Relaxed structures from a DFT study of a vacancy of Mo beside an adatom of H in free-standing monolayer 2H-MoTe2

They can include metastable forms and reference structures, such as a clean host or a free molecule. Learned potentials proposed many of the starting structures, and made any amorphous part.

A slab (HMo80Te162, charge +1, net moment 2 μB), relaxed in r2SCAN+rVV10:
243
Lattice="31.8562 0 0 -15.9281 27.5883 0 0 0 20" pbc="T T F"
Te 3.64 2.102 7.505
Te 1.809 5.114 7.524
Te -10.604 26.599 7.528
Te 14.173 2.049 7.56
Te 17.704 2.044 7.564
Te 21.24 2.039 7.572
Te 24.785 2.022 7.6
Te 28.33 1.971 7.598
Te 7.13 2.063 7.56
Te 10.648 2.055 7.554
Te -1.728 5.014 7.573
Te 5.352 5.144 7.56
Te 8.883 5.129 7.556
Te 12.412 5.121 7.559
Te 15.944 5.115 7.561
Te 19.48 5.109 7.567
Te 23.02 5.098 7.572
Te 26.568 5.072 7.583
Te -3.526 8.125 7.571
Te 0.009 8.133 7.577
Te 3.557 8.176 7.56
Te 7.104 8.194 7.555
Te 10.641 8.189 7.559
Te 14.176 8.184 7.561
Te 17.711 8.179 7.563
Te 21.248 8.17 7.565
Te 24.788 8.154 7.569
Te -5.306 11.217 7.568
Te -1.771 11.211 7.564
Te 1.768 11.224 7.559
Te 5.314 11.24 7.56
Te 8.861 11.249 7.56
Te 12.402 11.25 7.562
Te 15.939 11.248 7.563
Te 19.475 11.243 7.564
Te 23.011 11.233 7.565
Te -7.086 14.301 7.566
Te -3.549 14.291 7.564
Te -0.01 14.289 7.563
Te 3.531 14.294 7.562
Te 7.075 14.301 7.561
Te 10.622 14.309 7.564
Te 14.165 14.314 7.568
Te 17.7 14.315 7.566
Te 21.234 14.311 7.565
Te -8.868 17.385 7.569
Te -5.327 17.37 7.564
Te -1.786 17.362 7.563
Te 1.754 17.359 7.563
Te 5.294 17.359 7.564
Te 8.836 17.36 7.57
Te 12.386 17.373 7.572
Te 15.925 17.385 7.572
Te 19.456 17.389 7.57
Te -3.56 20.436 7.564
Te -0.019 20.429 7.563
Te 3.52 20.425 7.568
Te 7.056 20.421 7.571
Te 10.59 20.414 7.575
Te -10.657 20.472 7.573
Te -7.106 20.45 7.566
Te 14.144 20.451 7.603
Te 17.677 20.47 7.585
Te -8.884 23.531 7.579
Te -5.326 23.509 7.56
Te -1.785 23.5 7.563
Te 1.752 23.494 7.565
Te 5.286 23.488 7.571
Te 8.821 23.483 7.605
Te 12.331 23.467 7.591
Te 15.873 23.542 7.597
Te -12.457 23.587 7.579
Te 10.562 26.53 7.589
Te -7.072 26.581 7.56
Te -3.538 26.57 7.561
Te -0.006 26.565 7.561
Te 3.525 26.56 7.57
Te 7.048 26.551 7.575
Te 0.138 1.898 7.677
Te -14.24 26.767 7.689
Te 14.106 26.531 7.803
Mo 7.082 0.017 9.354
Mo 10.626 0.016 9.354
Mo 14.158 0.004 9.356
Mo 17.687 0 9.36
Mo 3.66 0.129 9.355
Mo 26.578 3.04 9.388
Mo 30.129 2.974 9.379
Mo 1.943 3.114 9.351
Mo 5.357 3.093 9.352
Mo 8.888 3.084 9.353
Mo 12.407 3.076 9.355
Mo 15.938 3.071 9.357
Mo 19.471 3.065 9.362
Mo 23.006 3.06 9.373
Mo -3.502 6.076 9.369
Mo 0.042 6.06 9.359
Mo 3.556 6.129 9.354
Mo 10.645 6.145 9.354
Mo 14.177 6.14 9.356
Mo 17.71 6.136 9.359
Mo 21.251 6.129 9.363
Mo 24.794 6.113 9.368
Mo 7.116 6.156 9.353
Mo -1.767 9.162 9.359
Mo 1.784 9.181 9.355
Mo 5.327 9.196 9.354
Mo 8.868 9.207 9.355
Mo 12.406 9.207 9.356
Mo 15.943 9.204 9.358
Mo 19.479 9.198 9.359
Mo 23.018 9.188 9.361
Mo 26.56 9.166 9.362
Mo -3.538 12.242 9.358
Mo -0.002 12.239 9.356
Mo 3.535 12.248 9.355
Mo -7.076 12.252 9.359
Mo 7.083 12.26 9.356
Mo 10.629 12.266 9.357
Mo 14.169 12.268 9.359
Mo 17.706 12.269 9.359
Mo 21.243 12.264 9.359
Mo -8.856 15.334 9.359
Mo -5.318 15.322 9.358
Mo -1.781 15.314 9.356
Mo 1.759 15.313 9.356
Mo 5.301 15.315 9.357
Mo 8.844 15.316 9.36
Mo 12.389 15.329 9.362
Mo 15.934 15.338 9.363
Mo 19.466 15.339 9.361
Mo -7.096 18.404 9.359
Mo -3.556 18.39 9.357
Mo -0.016 18.383 9.357
Mo 3.522 18.378 9.359
Mo 7.06 18.378 9.364
Mo 10.605 18.376 9.369
Mo 14.154 18.391 9.374
Mo 17.691 18.414 9.37
Mo 21.218 18.419 9.363
Mo 5.288 21.445 9.366
Mo 8.821 21.423 9.379
Mo 12.334 21.435 9.389
Mo -12.418 21.516 9.371
Mo -8.879 21.478 9.361
Mo -5.331 21.468 9.357
Mo -1.788 21.456 9.357
Mo 1.749 21.45 9.359
Mo 15.923 21.496 9.392
Mo 14.071 24.39 9.444
Mo -7.088 24.544 9.356
Mo -3.554 24.527 9.356
Mo -0.015 24.522 9.358
Mo 3.518 24.513 9.364
Mo 7.037 24.515 9.379
Mo 10.592 24.507 9.408
Mo -10.663 24.596 9.362
Mo 17.627 24.601 9.386
Mo 5.29 27.584 9.369
Mo 8.806 27.552 9.389
Mo 12.236 27.566 9.44
Te 0.144 1.878 11.029
Te -14.231 26.773 11.042
Te 7.129 2.065 11.146
Te 5.353 5.143 11.146
Te 0.014 8.136 11.138
Te 3.558 8.175 11.149
Te 5.313 11.239 11.15
Te -0.01 14.288 11.149
Te -1.786 17.361 11.15
Te -3.56 20.436 11.149
Te -8.878 23.534 11.139
Te -7.072 26.584 11.149
Te -3.54 26.571 11.15
Te 14.17 2.049 11.151
Te 17.698 2.045 11.155
Te 21.229 2.042 11.163
Te 24.77 2.034 11.167
Te 28.332 2.022 11.206
Te 3.641 2.105 11.199
Te 10.646 2.056 11.153
Te -1.717 5.033 11.163
Te 1.812 5.11 11.185
Te 8.882 5.128 11.151
Te 12.411 5.12 11.151
Te 15.941 5.115 11.153
Te 19.475 5.111 11.155
Te 23.015 5.106 11.163
Te 26.565 5.094 11.166
Te -3.524 8.134 11.155
Te 7.103 8.193 11.154
Te 10.639 8.187 11.151
Te 14.175 8.183 11.152
Te 17.71 8.179 11.154
Te 21.246 8.174 11.156
Te 24.786 8.162 11.158
Te -5.305 11.22 11.151
Te -1.769 11.214 11.151
Te 1.769 11.224 11.152
Te 8.859 11.247 11.151
Te 12.4 11.247 11.153
Te 15.939 11.246 11.154
Te 19.475 11.243 11.154
Te 23.012 11.235 11.154
Te -7.085 14.302 11.151
Te -3.548 14.292 11.15
Te 3.53 14.292 11.15
Te 7.073 14.297 11.154
Te 10.62 14.304 11.155
Te 14.164 14.309 11.155
Te 17.702 14.311 11.157
Te 21.236 14.31 11.154
Te -8.864 17.383 11.152
Te -5.325 17.37 11.151
Te 1.751 17.357 11.152
Te 5.29 17.354 11.155
Te 8.83 17.351 11.158
Te 12.382 17.362 11.164
Te 15.929 17.376 11.165
Te 19.462 17.383 11.159
Te -0.022 20.427 11.152
Te 3.513 20.421 11.155
Te 7.044 20.411 11.168
Te 10.577 20.393 11.182
Te 14.145 20.43 11.167
Te -10.646 20.469 11.157
Te -7.102 20.45 11.151
Te 17.695 20.456 11.169
Te 12.298 23.416 11.23
Te -5.325 23.51 11.152
Te -1.787 23.5 11.151
Te 1.746 23.493 11.156
Te 5.271 23.483 11.168
Te 8.794 23.468 11.173
Te 15.917 23.517 11.216
Te -12.432 23.584 11.165
Te 10.503 26.529 11.23
Te 14.053 26.5 11.212
Te -10.601 26.606 11.186
Te -0.01 26.565 11.154
Te 3.515 26.56 11.158
Te 7.024 26.551 11.181
H 13.095 25.946 12.495

A slab (HMo35Te72, net moment 3 μB), relaxed in rev-vdW-DF2:
108
Lattice="21.2289 0 0 -10.6145 18.3848 0 0 0 20" pbc="T T F"
Te 3.576 2.065 7.536
Te -1.752 5.087 7.541
Te 1.778 5.159 7.487
Te -7.085 14.325 7.54
Te -5.257 17.344 7.487
Te 7.099 2.04 7.556
Te 10.629 2.044 7.557
Te 14.162 2.028 7.589
Te 17.698 1.998 7.593
Te 5.316 5.128 7.556
Te 8.856 5.113 7.562
Te 12.394 5.106 7.567
Te 15.936 5.09 7.582
Te -3.543 8.161 7.563
Te -0.007 8.164 7.574
Te 3.54 8.181 7.558
Te 7.084 8.183 7.557
Te 10.619 8.181 7.566
Te 14.152 8.171 7.562
Te -5.318 11.236 7.562
Te -1.776 11.231 7.557
Te 1.758 11.233 7.559
Te 5.292 11.228 7.565
Te 8.837 11.25 7.589
Te 12.375 11.256 7.581
Te -3.547 14.296 7.574
Te -0.007 14.29 7.559
Te 3.528 14.293 7.597
Te 7.037 14.28 7.575
Te 10.578 14.327 7.592
Te 5.271 17.339 7.575
Te -1.759 17.36 7.558
Te 1.756 17.354 7.565
Te 0.076 1.979 7.711
Te -8.862 17.462 7.712
Te 8.857 17.37 7.836
Mo 3.722 0.015 9.346
Mo 1.874 3.215 9.346
Mo 10.612 0.005 9.374
Mo 15.937 3.049 9.397
Mo 5.334 3.08 9.354
Mo 8.862 3.062 9.366
Mo 12.383 3.063 9.38
Mo 19.424 3.102 9.388
Mo -3.508 6.121 9.377
Mo 0.02 6.091 9.366
Mo 3.519 6.134 9.362
Mo 7.082 6.144 9.366
Mo 10.625 6.135 9.373
Mo 14.161 6.132 9.377
Mo -1.784 9.194 9.37
Mo 1.77 9.196 9.37
Mo 5.309 9.187 9.374
Mo 8.845 9.193 9.38
Mo 12.39 9.197 9.376
Mo 15.917 9.19 9.373
Mo -3.544 12.243 9.37
Mo 3.52 12.231 9.384
Mo 7.034 12.244 9.394
Mo -7.068 12.286 9.376
Mo -0.011 12.25 9.373
Mo 10.609 12.277 9.396
Mo 8.76 15.192 9.447
Mo -1.765 15.32 9.369
Mo 1.739 15.318 9.384
Mo 5.3 15.317 9.413
Mo 12.397 15.269 9.387
Mo -5.329 15.357 9.365
Mo -3.542 18.365 9.362
Mo 3.507 18.356 9.394
Mo 6.923 18.374 9.447
Te 0.086 1.935 10.972
Te -8.896 17.49 10.971
Te 7.088 2.042 11.165
Te 10.615 2.045 11.188
Te 14.145 2.038 11.192
Te 17.699 2.047 11.229
Te 3.57 2.061 11.159
Te -1.742 5.107 11.21
Te 1.778 5.14 11.23
Te 5.312 5.117 11.166
Te 8.85 5.11 11.174
Te 12.39 5.111 11.185
Te 15.934 5.111 11.184
Te -3.54 8.167 11.184
Te -0.005 8.161 11.163
Te 3.535 8.169 11.178
Te 7.079 8.17 11.188
Te 10.62 8.175 11.185
Te 14.155 8.173 11.188
Te -5.312 11.236 11.183
Te -1.778 11.23 11.186
Te 1.747 11.223 11.192
Te 5.279 11.207 11.202
Te 8.837 11.231 11.191
Te 12.393 11.244 11.183
Te -7.063 14.322 11.209
Te -3.549 14.3 11.162
Te -0.021 14.287 11.192
Te 3.502 14.278 11.191
Te 10.623 14.304 11.229
Te 8.777 17.323 11.202
Te -5.273 17.355 11.229
Te -1.772 17.362 11.178
Te 1.731 17.354 11.201
Te 7.005 14.228 11.257
Te 5.211 17.338 11.257
H 7.814 16.768 12.513

A slab (HMo80Te162, net moment 3 μB), relaxed in r2SCAN+rVV10:
243
Lattice="31.8562 0 0 -15.9281 27.5883 0 0 0 20" pbc="T T F"
Te 1.787 5.179 7.489
Te -10.552 26.547 7.489
Te 7.106 2.042 7.559
Te 10.638 2.048 7.554
Te 14.169 2.045 7.564
Te 17.703 2.043 7.571
Te 21.239 2.039 7.582
Te 24.781 2.023 7.608
Te 28.326 1.988 7.615
Te 3.575 2.063 7.579
Te -1.742 5.084 7.557
Te 5.322 5.133 7.56
Te 8.861 5.116 7.562
Te 12.401 5.115 7.56
Te 15.938 5.112 7.565
Te 19.477 5.107 7.574
Te 23.018 5.098 7.583
Te 26.565 5.083 7.597
Te -3.536 8.154 7.574
Te 0.001 8.172 7.581
Te 3.554 8.194 7.563
Te 7.093 8.189 7.554
Te 10.63 8.182 7.56
Te 14.169 8.18 7.563
Te 17.706 8.176 7.567
Te 21.245 8.169 7.572
Te 24.783 8.161 7.575
Te -5.309 11.229 7.572
Te -1.772 11.235 7.565
Te 1.769 11.244 7.559
Te 5.313 11.25 7.561
Te 8.855 11.247 7.563
Te 12.396 11.246 7.563
Te 15.934 11.245 7.566
Te 19.472 11.241 7.568
Te 23.009 11.235 7.57
Te -7.083 14.302 7.567
Te -3.545 14.3 7.565
Te -0.006 14.301 7.565
Te 3.535 14.305 7.564
Te 7.076 14.307 7.564
Te 10.62 14.309 7.568
Te 14.161 14.313 7.571
Te 17.698 14.313 7.569
Te 21.235 14.308 7.568
Te -8.857 17.376 7.569
Te -5.316 17.368 7.564
Te -1.777 17.366 7.564
Te 1.761 17.366 7.566
Te 5.299 17.366 7.57
Te 8.837 17.365 7.576
Te 12.384 17.374 7.578
Te 15.924 17.386 7.579
Te 19.459 17.382 7.571
Te -10.635 20.45 7.571
Te -7.084 20.436 7.562
Te -3.545 20.432 7.564
Te -0.007 20.43 7.566
Te 3.528 20.429 7.574
Te 7.061 20.427 7.581
Te 10.593 20.42 7.587
Te 14.142 20.451 7.606
Te 17.683 20.466 7.593
Te -12.399 23.541 7.558
Te -8.852 23.503 7.58
Te -5.306 23.498 7.557
Te -1.771 23.497 7.564
Te 1.761 23.495 7.57
Te 5.293 23.491 7.581
Te 8.827 23.489 7.617
Te 12.335 23.474 7.598
Te 15.884 23.54 7.617
Te 10.567 26.534 7.598
Te -7.055 26.568 7.562
Te -3.528 26.564 7.561
Te 0.001 26.563 7.565
Te 3.529 26.56 7.578
Te 7.052 26.553 7.588
Te 0.097 1.969 7.72
Te -14.177 26.692 7.728
Te 14.148 26.559 7.853
Mo 5.357 3.093 9.349
Mo 1.851 3.255 9.347
Mo 10.639 0.01 9.354
Mo 14.164 -0.001 9.358
Mo 17.689 -0.002 9.366
Mo 26.56 3.046 9.398
Mo -1.781 3.092 9.382
Mo 8.873 3.063 9.352
Mo 12.399 3.07 9.355
Mo 15.934 3.069 9.361
Mo 19.468 3.064 9.37
Mo 23.003 3.059 9.384
Mo -3.506 6.115 9.375
Mo 0.032 6.103 9.361
Mo 3.531 6.147 9.354
Mo 10.632 6.138 9.353
Mo 14.168 6.135 9.357
Mo 17.704 6.134 9.363
Mo 21.245 6.129 9.37
Mo 24.787 6.124 9.376
Mo 7.09 6.153 9.352
Mo -5.305 9.184 9.368
Mo -1.778 9.197 9.363
Mo 1.783 9.21 9.357
Mo 5.328 9.208 9.355
Mo 8.859 9.202 9.354
Mo 12.397 9.202 9.356
Mo 15.936 9.201 9.359
Mo 19.474 9.197 9.363
Mo 23.013 9.192 9.366
Mo -7.079 12.259 9.363
Mo -3.538 12.258 9.362
Mo -0.001 12.257 9.359
Mo 3.536 12.262 9.357
Mo 7.081 12.266 9.358
Mo 10.624 12.265 9.359
Mo 14.164 12.265 9.361
Mo 17.702 12.266 9.362
Mo 21.24 12.263 9.362
Mo -8.851 15.329 9.361
Mo -5.313 15.325 9.36
Mo -1.776 15.323 9.359
Mo 1.763 15.324 9.36
Mo 5.304 15.322 9.362
Mo 8.843 15.32 9.364
Mo 12.387 15.327 9.366
Mo 15.93 15.335 9.366
Mo 19.467 15.334 9.363
Mo -10.628 18.402 9.364
Mo -7.082 18.395 9.359
Mo -3.546 18.388 9.358
Mo -0.009 18.387 9.36
Mo 3.527 18.383 9.365
Mo 7.062 18.382 9.371
Mo 10.605 18.377 9.377
Mo 14.151 18.392 9.38
Mo 17.697 18.405 9.372
Mo -8.853 21.45 9.361
Mo 5.291 21.447 9.376
Mo 8.823 21.427 9.39
Mo 12.339 21.436 9.4
Mo -12.386 21.495 9.373
Mo -5.314 21.459 9.357
Mo -1.776 21.453 9.359
Mo 1.756 21.451 9.365
Mo 15.918 21.479 9.397
Mo -14.142 24.501 9.386
Mo -7.061 24.527 9.355
Mo -3.54 24.519 9.356
Mo -0.007 24.52 9.362
Mo 3.522 24.513 9.373
Mo 7.04 24.516 9.391
Mo 10.595 24.51 9.421
Mo -10.627 24.565 9.361
Mo -12.183 27.565 9.351
Mo -8.838 27.572 9.354
Mo 5.289 27.584 9.379
Mo 8.806 27.556 9.401
Mo 14.052 24.395 9.454
Mo 12.226 27.561 9.452
Te 0.104 1.935 10.968
Te -14.196 26.71 10.978
Te 7.104 2.045 11.144
Te 3.575 2.065 11.117
Te 5.324 5.13 11.144
Te 8.86 5.115 11.142
Te 12.397 5.114 11.15
Te 0.008 8.174 11.14
Te 3.556 8.192 11.148
Te 10.628 8.179 11.149
Te -8.845 23.507 11.138
Te -7.055 26.571 11.147
Te 10.635 2.049 11.153
Te 14.163 2.046 11.152
Te 17.694 2.044 11.16
Te 21.226 2.042 11.173
Te 24.766 2.036 11.182
Te 28.334 2.043 11.205
Te -1.728 5.102 11.187
Te 15.933 5.113 11.155
Te 19.47 5.111 11.161
Te 23.012 5.109 11.17
Te 26.564 5.107 11.17
Te 1.791 5.168 11.22
Te -3.532 8.165 11.164
Te 7.093 8.186 11.153
Te 14.165 8.179 11.152
Te 17.703 8.178 11.156
Te 21.241 8.175 11.161
Te 24.782 8.172 11.165
Te -5.307 11.235 11.156
Te -1.769 11.238 11.158
Te 1.77 11.244 11.157
Te 5.312 11.246 11.152
Te 8.854 11.243 11.151
Te 12.394 11.242 11.153
Te 15.933 11.243 11.155
Te 19.471 11.242 11.157
Te 23.009 11.239 11.158
Te -7.082 14.304 11.155
Te -3.544 14.302 11.155
Te -0.006 14.301 11.153
Te 3.533 14.301 11.154
Te 7.074 14.3 11.158
Te 10.618 14.301 11.158
Te 14.161 14.306 11.158
Te 17.7 14.309 11.158
Te 21.237 14.308 11.156
Te -8.853 17.375 11.153
Te -5.315 17.369 11.154
Te -1.779 17.366 11.154
Te 1.757 17.363 11.158
Te 5.293 17.358 11.162
Te 8.832 17.353 11.165
Te 12.382 17.361 11.169
Te 15.93 17.374 11.166
Te 19.467 17.376 11.161
Te -10.624 20.447 11.16
Te -7.081 20.437 11.155
Te -3.547 20.433 11.152
Te -0.014 20.428 11.157
Te 3.518 20.423 11.163
Te 7.048 20.414 11.177
Te 10.581 20.395 11.191
Te 14.147 20.428 11.179
Te 17.705 20.45 11.167
Te 12.302 23.42 11.248
Te -12.373 23.539 11.187
Te -5.306 23.499 11.155
Te -1.777 23.497 11.154
Te 1.751 23.493 11.163
Te 5.275 23.485 11.178
Te 8.799 23.472 11.184
Te 15.935 23.514 11.207
Te 10.506 26.533 11.247
Te 14.066 26.513 11.209
Te -10.554 26.555 11.221
Te -3.532 26.565 11.151
Te -0.007 26.563 11.159
Te 3.516 26.56 11.167
Te 7.026 26.554 11.192
H 13.121 25.972 12.511

A slab (HMo35Te72, charge -1, net moment 2 μB), relaxed in rev-vdW-DF2:
108
Lattice="21.2289 0 0 -10.6145 18.3848 0 0 0 20" pbc="T T F"
Te 3.62 2.09 7.48
Te -1.742 5.076 7.516
Te 1.784 5.124 7.51
Te 8.863 5.117 7.547
Te 3.533 8.18 7.538
Te 14.153 8.171 7.549
Te -1.785 11.226 7.545
Te 1.746 11.227 7.55
Te -7.089 14.338 7.516
Te -0.019 14.283 7.55
Te -5.286 17.368 7.51
Te -1.764 17.354 7.537
Te 7.11 2.041 7.555
Te 10.633 2.039 7.552
Te 14.167 2.016 7.577
Te 17.718 1.98 7.607
Te 5.323 5.137 7.556
Te 12.401 5.103 7.562
Te 15.943 5.079 7.574
Te -3.542 8.152 7.559
Te -0.005 8.153 7.566
Te 7.082 8.189 7.552
Te 10.62 8.188 7.562
Te -5.326 11.241 7.559
Te 5.279 11.223 7.558
Te 8.829 11.261 7.577
Te 12.37 11.268 7.574
Te -3.556 14.303 7.566
Te 3.51 14.283 7.585
Te 7.007 14.27 7.553
Te 10.574 14.354 7.606
Te 1.744 17.345 7.558
Te 5.247 17.318 7.553
Te 0.099 1.939 7.705
Te -8.885 17.499 7.703
Te 8.843 17.363 7.854
Mo 3.688 0.118 9.339
Mo 1.946 3.135 9.337
Mo 5.335 3.08 9.346
Mo 15.934 3.039 9.385
Mo -1.762 3.114 9.373
Mo 8.875 3.074 9.356
Mo 12.395 3.054 9.369
Mo -3.495 6.102 9.365
Mo 0.004 6.082 9.355
Mo 7.1 6.149 9.356
Mo 10.627 6.136 9.362
Mo 14.168 6.134 9.366
Mo 3.522 6.158 9.353
Mo -1.782 9.191 9.36
Mo 1.772 9.191 9.359
Mo 5.293 9.183 9.363
Mo 8.843 9.207 9.369
Mo 12.397 9.203 9.366
Mo 15.913 9.187 9.362
Mo -3.545 12.246 9.36
Mo -0.024 12.243 9.363
Mo 3.505 12.227 9.374
Mo 7.019 12.244 9.383
Mo -7.077 12.307 9.366
Mo 10.599 12.28 9.385
Mo 8.697 15.182 9.437
Mo -8.799 15.302 9.372
Mo -5.345 15.347 9.355
Mo -1.769 15.324 9.359
Mo 1.727 15.306 9.374
Mo 5.275 15.302 9.405
Mo 3.498 18.342 9.383
Mo 6.881 18.325 9.438
Mo -3.521 18.356 9.352
Mo -0.016 18.377 9.363
Te 0.103 1.9 10.958
Te -8.917 17.524 10.958
Te 7.101 2.043 11.147
Te 5.32 5.128 11.147
Te -0.004 8.15 11.149
Te -3.558 14.307 11.149
Te 10.62 2.04 11.172
Te 14.151 2.026 11.182
Te 17.721 2.031 11.19
Te 3.614 2.087 11.199
Te -1.733 5.094 11.211
Te 1.785 5.107 11.187
Te 8.858 5.114 11.168
Te 12.396 5.107 11.168
Te 15.941 5.099 11.169
Te -3.539 8.157 11.166
Te 3.528 8.168 11.178
Te 7.077 8.177 11.173
Te 10.621 8.182 11.169
Te 14.156 8.173 11.179
Te -5.32 11.241 11.166
Te -1.788 11.224 11.176
Te 1.735 11.216 11.18
Te 5.266 11.201 11.188
Te 8.83 11.243 11.182
Te 12.386 11.255 11.17
Te -7.07 14.337 11.211
Te -0.033 14.279 11.18
Te 3.483 14.267 11.184
Te 10.619 14.332 11.19
Te 1.719 17.345 11.188
Te 8.749 17.308 11.186
Te -5.298 17.377 11.187
Te -1.777 17.356 11.178
Te 6.975 14.216 11.26
Te 5.184 17.317 11.261
H 7.803 16.767 12.52
